Relaxed structures from a DFT study of a free-standing 2.28 nm thick (111) film of Mo (Im-3m); 25 atomic layers

They can include metastable forms, forms that only their symmetry keeps from distorting, and reference structures, such as a clean host or a free molecule. Many lattices were held, and may come from another functional.

A film (25 Mo atoms), relaxed in PBEsol:
25
Lattice="4.4605 0 0 2.2303 3.8629 0 0 0 36.9" pbc="T T F"
Mo 0 0 7.96
Mo 4.461 2.575 8.668
Mo 2.23 1.288 9.357
Mo 0 0 10.386
Mo 4.461 2.575 11.246
Mo 2.23 1.288 12.178
Mo 0 0 13.075
Mo 4.461 2.575 13.985
Mo 2.23 1.288 14.864
Mo 0 0 15.752
Mo 4.461 2.575 16.644
Mo 2.23 1.288 17.55
Mo 0 0 18.45
Mo 4.461 2.575 19.35
Mo 2.23 1.288 20.256
Mo 0 0 21.148
Mo 4.461 2.575 22.036
Mo 2.23 1.288 22.915
Mo 0 0 23.825
Mo 4.461 2.575 24.722
Mo 2.23 1.288 25.654
Mo 0 0 26.514
Mo 4.461 2.575 27.543
Mo 2.23 1.288 28.232
Mo 0 0 28.94

A film (25 Mo atoms), relaxed in r2SCAN:
25
Lattice="4.4605 0 0 2.2303 3.8629 0 0 0 36.9" pbc="T T F"
Mo 0 0 7.795
Mo 4.461 2.575 8.514
Mo 2.23 1.288 9.227
Mo 0 0 10.249
Mo 4.461 2.575 11.132
Mo 2.23 1.288 12.084
Mo 0 0 12.992
Mo 4.461 2.575 13.915
Mo 2.23 1.288 14.812
Mo 0 0 15.714
Mo 4.461 2.575 16.619
Mo 2.23 1.288 17.534
Mo 0 0 18.45
Mo 4.461 2.575 19.366
Mo 2.23 1.288 20.281
Mo 0 0 21.186
Mo 4.461 2.575 22.088
Mo 2.23 1.288 22.985
Mo 0 0 23.908
Mo 4.461 2.575 24.816
Mo 2.23 1.288 25.768
Mo 0 0 26.651
Mo 4.461 2.575 27.673
Mo 2.23 1.288 28.386
Mo 0 0 29.105
